Relaxed structures: amorphous SiO2/HfO2 with an oxide layer of 75% Sr and 25% Yb

Each slab has the added oxide between SiO2 below and HfO2 above. Learned potentials melted, quenched and relaxed it. DFT then relaxed only its middle, for up to 12 steps.

A slab (Hf24O105Si24Sr6Yb2), relaxed in r2SCAN:
161
Lattice="10.5 0 0 0 10.5 0 0 0 29" pbc="T T F"
O 7.371 4.934 5.232
O 4.651 5.591 5.204
O 2.756 3.813 5.44
O 6.246 7.569 5.418
O 1.428 1.684 5.479
O 9.384 2.866 5.474
O 9.777 0.232 5.743
Si 6.162 5.963 5.721
O 4.251 1.66 5.906
Si 10.389 1.69 6.047
Si 3.29 5.213 6.022
O 2.093 6.323 6.035
O 6.211 10.37 6.044
Si 2.782 2.344 6.128
O 6.855 2.518 6.083
Si 8.045 3.649 6.06
O 8.3 8.687 6.192
O 0.492 8.458 6.382
Si 6.706 8.83 6.364
Si 5.757 1.38 6.519
Si 9.676 9.382 6.627
Si 1.117 7.121 7.073
O 6.214 5.723 7.326
O 8.59 4.231 7.5
O 3.717 4.89 7.553
O 10.267 6.33 7.559
O 10.495 1.789 7.679
O 2.528 2.356 7.746
O 6.161 8.542 7.861
O 5.701 1.542 8.132
O 9.468 9.701 8.198
Si 9.78 4.975 8.325
O 2.06 7.514 8.344
O 0.676 4.146 8.364
Si 5.046 5.304 8.358
Si 1.121 2.605 8.52
O 5.508 4.046 9.252
O 4.391 6.477 9.292
Si 6.573 8.534 9.447
Si 5.568 2.388 9.525
O 7.239 7.049 9.648
Si 2.761 6.753 9.663
O 9.24 5.298 9.812
Si 9.322 9.454 9.761
O 1.097 2.19 10.046
O 7.702 9.632 9.967
O 4.143 1.957 10.187
O 9.64 7.923 10.223
O 1.975 5.579 10.347
Si 8.623 6.671 10.398
O 5.406 8.776 10.525
O 6.742 2.347 10.592
O 10.229 10.45 10.646
O 2.998 7.845 10.917
Si 0.775 1.103 11.235
O 2.281 0.579 11.597
Si 4.514 7.941 11.594
Si 3.583 1.627 11.682
Sr 6.134 4.506 11.88
O 8.194 6.3 11.92
Sr 1.026 4.291 12.128
O 5.034 6.599 12.245
Sr 8.104 1.392 12.28
O 10.488 1.924 12.326
O 4.843 0.832 12.406
O 3.181 2.939 12.498
O 0.058 6.875 12.703
O 4.052 8.867 12.909
Yb 2.043 7.352 13.143
Si 9.059 6.862 13.214
O 7.938 3.634 13.309
O 8.425 8.317 13.497
Si 4.779 10.196 13.563
O 6.288 9.755 13.936
O 2.111 5.599 14.061
O 8.579 0.301 14.468
O 8.875 5.843 14.484
Si 7.785 9.408 14.54
Si 8.724 4.139 14.633
O 3.849 0.251 14.742
O 1.385 8.431 14.824
Sr 2.614 3.035 14.949
O 10.221 3.508 14.854
O 1.201 0.912 15.541
Yb 9.777 1.453 15.832
Sr 5.27 6.434 15.773
Hf 2.394 9.856 15.765
O 7.885 3.815 15.98
O 4.321 4.237 16.05
Sr 0.738 6.354 16.003
O 7.728 8.692 15.961
O 3.751 8.342 16.356
O 9.241 0.031 17.527
O 9.728 2.585 17.696
O 2.465 2.665 17.684
O 2.317 5.235 17.732
O 2.759 10.342 17.706
O 6.078 2.732 17.837
O 6.153 5.236 17.77
O 9.717 5.162 17.777
O 6.03 10.449 17.81
Hf 4.328 3.809 17.944
O 6.05 7.896 17.859
Hf 7.696 9.26 17.934
Hf 7.799 3.824 18.013
Hf 4.431 9.14 18.089
Hf 0.836 3.733 18.273
O 0.815 7.393 18.748
O 8.177 7.645 19.041
Hf 2.515 1.129 19.285
Hf 9.625 1.075 19.288
Hf 6.057 1.322 19.323
Hf 2.461 6.416 19.329
Hf 9.67 6.414 19.342
Hf 6.073 6.454 19.287
O 4.068 7.584 19.3
O 4.242 2.284 19.443
O 7.907 2.341 19.444
O 0.829 2.36 19.662
O 4.338 5.099 19.671
O 7.813 5.135 19.728
O 4.304 10.312 19.807
O 7.827 10.312 19.758
O 0.793 10.399 19.783
O 0.836 5.047 19.858
O 2.567 0.988 21.419
O 6.061 0.986 21.413
O 9.57 0.989 21.411
O 2.567 6.236 21.415
O 6.064 6.237 21.415
O 9.568 6.24 21.412
O 2.565 3.714 21.608
O 6.062 3.715 21.604
O 9.564 3.717 21.605
O 2.567 8.963 21.607
O 6.063 8.965 21.611
O 9.567 8.969 21.607
Hf 0.814 4.834 21.898
Hf 4.314 4.835 21.9
Hf 7.814 4.834 21.898
Hf 0.818 10.085 21.899
Hf 4.315 10.084 21.904
Hf 7.815 10.082 21.898
Hf 2.564 2.25 23
Hf 6.063 2.249 22.994
Hf 9.564 2.248 22.993
Hf 2.565 7.499 22.998
Hf 6.065 7.498 22.999
Hf 9.566 7.501 22.995
O 0.815 0.96 23.37
O 4.316 0.96 23.373
O 7.816 0.959 23.363
O 0.812 3.4 23.424
O 4.315 3.401 23.426
O 7.812 3.399 23.42
O 0.815 6.211 23.366
O 4.314 6.209 23.37
O 7.816 6.21 23.367
O 0.815 8.652 23.424
O 4.313 8.65 23.43
O 7.815 8.65 23.424

A slab (Hf24O105Si24Sr6Yb2), relaxed in r2SCAN:
161
Lattice="10.5 0 0 0 10.5 0 0 0 29" pbc="T T F"
O 0.847 8.879 5.121
O 0.932 1.259 5.337
O 0.265 6.257 5.448
O 2.784 7.264 5.464
Si 1.23 7.497 5.891
O 1.045 3.868 6.042
Si 0.783 10.255 5.972
O 8.918 4.305 6.11
O 5.348 8.243 6.074
O 4.71 5.647 6.201
Si 4.135 7.156 6.32
Si 10.377 4.962 6.355
Si 1.398 2.364 6.466
O 9.794 10.191 6.569
O 8.168 1.87 6.692
O 2.973 2.084 6.767
O 4.761 0.127 6.858
O 6.418 3.913 6.888
O 2.071 10.156 6.991
Si 7.937 3.423 7.065
Si 5.804 9.42 7.142
O 7.31 9.97 7.073
Si 8.584 0.428 7.316
Si 3.33 0.616 7.397
Si 5.347 4.935 7.517
O 1.03 7.616 7.521
O 0.608 2.029 7.847
O 10.328 5.417 7.917
O 3.703 7.353 7.879
O 4.253 4.157 8.426
O 5.888 6.121 8.539
O 8.192 3.64 8.639
O 5.713 8.797 8.645
Si 0.256 6.779 8.686
O 9.165 0.664 8.837
Si 4.938 7.411 8.936
O 3.46 0.611 9.004
Si 0.077 1.438 9.265
O 9.261 7.319 9.27
O 5.363 2.14 9.944
Si 4.611 3.596 9.929
O 1.179 6.583 9.983
O 10.18 2.837 10.091
Si 8.743 3.615 10.129
O 0.895 0.534 10.248
Si 3.946 1.348 10.344
O 4.424 7.28 10.442
O 3.184 2.883 10.458
Si 8.596 6.662 10.636
O 9.118 5.098 10.673
O 5.357 4.69 10.837
O 6.974 6.723 11.031
O 7.773 2.87 11.159
Sr 1.291 4.417 11.179
Si 5.095 6.194 11.514
Sr 9.555 10.018 11.566
O 3.995 0.495 11.689
Sr 2.239 7.975 11.793
O 9.165 7.49 11.913
O 3.47 5.7 12.087
O 7.059 9.582 12.055
Si 7.992 2.436 12.72
O 9.269 1.477 12.913
O 5.372 7.046 12.86
Hf 7.317 7.84 12.855
O 0.968 9.502 13.101
Yb 5.571 0.081 13.184
O 2.444 3.585 13.236
O 6.672 1.822 13.407
Sr 1.976 1.25 13.61
O 8.401 3.795 13.566
Si 3.062 5.023 13.573
O 1.719 6.017 13.834
O 7.235 6.119 14.155
O 6.197 8.722 14.457
O 8.678 8.728 14.53
O 4.266 5.221 14.611
Si 8.249 4.987 14.656
O 3.976 10.47 14.687
O 9.746 5.567 14.819
Yb 0.255 9.229 15.022
Si 0.798 5.849 15.213
Hf 5.462 6.652 15.363
Sr 8.82 1.87 15.486
O 0.479 0.807 15.576
O 4 7.903 15.626
Si 7.413 8.865 15.587
O 0.841 7.327 15.903
Si 3.71 9.47 15.94
O 7.617 4.349 16
O 1.4 4.615 16.037
O 7.33 10.362 16.194
O 7.119 7.526 16.446
O 2.135 9.577 16.374
O 5.315 5.638 17.281
O 4.619 9.832 17.308
O 10.161 9.445 17.43
O 7.578 2.115 17.501
O 10.252 2.526 17.493
Hf 0.994 0.669 17.57
O 5.111 2.333 17.604
Hf 6.451 3.844 17.596
Hf 1.019 7.851 17.947
Hf 6.481 0.449 18.02
Hf 1.044 4.125 17.982
O 0.283 5.998 18.032
O 2.276 2.112 18.062
O 2.9 7.394 18.487
O 7.357 9.14 18.562
O 2.013 9.793 18.841
O 7.813 4.203 18.94
O 2.829 4.451 18.876
Sr 8.372 6.487 18.85
Hf 4.223 5.955 19.013
Hf 8.978 2.539 19.129
Hf 3.875 2.585 19.115
Hf 3.847 9.259 19.152
Hf 9.086 9.702 19.228
O 10.384 0.811 19.463
O 7.811 0.855 19.541
O 5.233 4.165 19.538
O 4.891 0.626 19.558
O 5.134 7.672 19.646
O 10.271 7.996 19.588
O 10.458 3.926 19.665
O 3.936 2.472 21.249
O 9.183 2.47 21.245
O 3.931 5.964 21.251
O 9.18 5.964 21.252
O 3.934 9.463 21.252
O 9.183 9.461 21.25
O 1.209 2.466 21.445
O 6.46 2.465 21.441
O 6.457 5.964 21.448
O 1.208 9.463 21.448
O 6.458 9.464 21.445
O 1.206 5.965 21.454
Hf 0.097 0.715 21.732
Hf 5.346 0.715 21.734
Hf 0.093 4.215 21.738
Hf 5.343 4.214 21.733
Hf 0.094 7.714 21.741
Hf 5.343 7.712 21.735
Hf 2.681 2.466 22.833
Hf 7.931 2.466 22.829
Hf 2.68 5.963 22.837
Hf 7.929 5.963 22.836
Hf 2.679 9.463 22.836
Hf 7.929 9.463 22.833
O 3.974 0.717 23.204
O 9.222 0.717 23.199
O 3.972 4.214 23.207
O 9.222 4.214 23.209
O 3.971 7.714 23.206
O 9.221 7.715 23.211
O 1.534 0.716 23.259
O 6.783 0.717 23.259
O 1.531 4.213 23.265
O 6.781 4.213 23.259
O 1.531 7.717 23.268
O 6.781 7.715 23.261
